Relaxed point defects in YSi2 (P6/mmm)

Each is one defect in a periodic cell, named by the atoms that it adds and removes. Nearby atoms may have rearranged, and its site needn't be the most stable one. Unless it was free, the lattice is the bulk crystal's, which may come from another functional.

One Y vacancy (Si32Y15), relaxed in r2SCAN:
47
Lattice="-6.0985 3.521 -8.0045 2.0328 -10.5629 0 4.0657 -21.1258 16.009" pbc="T T T"
Si -4.077 -4.774 -6.115
Si -4.111 -2.404 -5.988
Y -2.045 -3.578 -4.005
Y -4.048 -0.033 -3.989
Si -2.036 -12.935 -2.036
Si -2.002 -8.281 -2.021
Si -2.062 -5.944 -2.015
Si -4.069 -4.725 -2.021
Si 0.027 -9.442 -1.917
Si -2.038 -1.213 -1.947
Y -2.07 -10.578 -0.004
Y -0.03 -7.076 0.002
Y -2.035 -3.611 -0.045
Si 0.162 -1.101 0.065
Si 0.356 -11.863 1.824
Si 0.031 -16.451 2.013
Si -2.012 -15.257 2.014
Si -1.918 -12.857 1.997
Si -0.006 -9.5 1.969
Si -2.021 -8.272 2.032
Si 0.007 -4.576 2.012
Y 2.028 -17.614 4.004
Y 0.012 -14.07 3.986
Y 2.01 -10.545 4.029
Y -0.044 -21.129 4.051
Si 2.003 -12.884 5.93
Si 0.016 -23.547 5.979
Si 1.967 -19.897 6.016
Si 0.056 -16.397 6.04
Si 2.059 -15.234 5.99
Si -0.037 -11.697 5.982
Si -2.008 -15.313 6.08
Si -0.091 -18.735 6.15
Y 0.008 -21.235 7.978
Y 4.04 -21.143 8.008
Y 2.103 -17.573 8.007
Y 0.03 -14.08 7.996
Si 2.027 -27.07 9.908
Si 4.023 -23.495 10.019
Si 1.994 -22.292 10.027
Si 1.943 -19.894 9.988
Si -0.281 -18.919 9.957
Si 2.053 -15.306 10.04
Y 4.058 -21.142 12.005
Y 2.042 -17.637 12.013
Si 4.053 -25.932 13.986
Si 4.038 -23.604 14.013

One Si vacancy (Si31Y16), relaxed in r2SCAN:
47
Lattice="-6.0985 3.521 -8.0045 2.0328 -10.5629 0 4.0657 -21.1258 16.009" pbc="T T T"
Si -4.046 -2.549 -6.003
Y -2.014 -3.497 -3.963
Y -4.059 -0.005 -4
Si -4.059 -4.699 -2.064
Si -2.041 -12.909 -1.98
Si -0.005 -9.383 -2.022
Si -2.035 -8.226 -1.993
Si -2.018 -5.877 -1.984
Si -2.047 -1.166 -2.001
Y -0.016 -14.088 -0.004
Y -2.025 -10.566 -0.002
Y -0.02 -7.03 -0.036
Si 0.036 -16.452 2.001
Si -2.001 -15.276 2.001
Si -2.078 -12.913 2.001
Si 2.015 -12.895 2.001
Si -0.023 -11.706 2.001
Si 0.185 -9.305 2.001
Si -1.969 -8.267 2.001
Si 0.077 -4.724 2.001
Y 2.012 -17.593 4.038
Y -0.016 -14.088 4.006
Y -2.025 -10.566 4.005
Y 2.021 -10.591 4.041
Si -0.008 -23.472 5.982
Si 2.028 -19.946 6.025
Si -0.002 -18.789 5.996
Si 0.015 -16.44 5.986
Si 2.041 -15.251 5.996
Si 2.013 -12.899 6.003
Si -0.014 -11.728 6.003
Si -2.026 -15.262 6.066
Y 0.006 -21.131 8.002
Y 4.061 -21.109 8.001
Y 2.021 -17.598 7.993
Y 0.019 -14.06 7.965
Si 1.813 -26.867 10.006
Si 4.044 -23.466 10.006
Si 1.994 -22.295 10.006
Si 2.012 -19.911 10.006
Si -0.011 -18.714 10.006
Si 1.972 -15.28 10.006
Y 4.054 -28.161 12.018
Y 4.061 -21.109 12.01
Si 4.073 -25.814 14.016
Si 4.046 -23.462 14.008
Y 4.054 -21.154 15.97
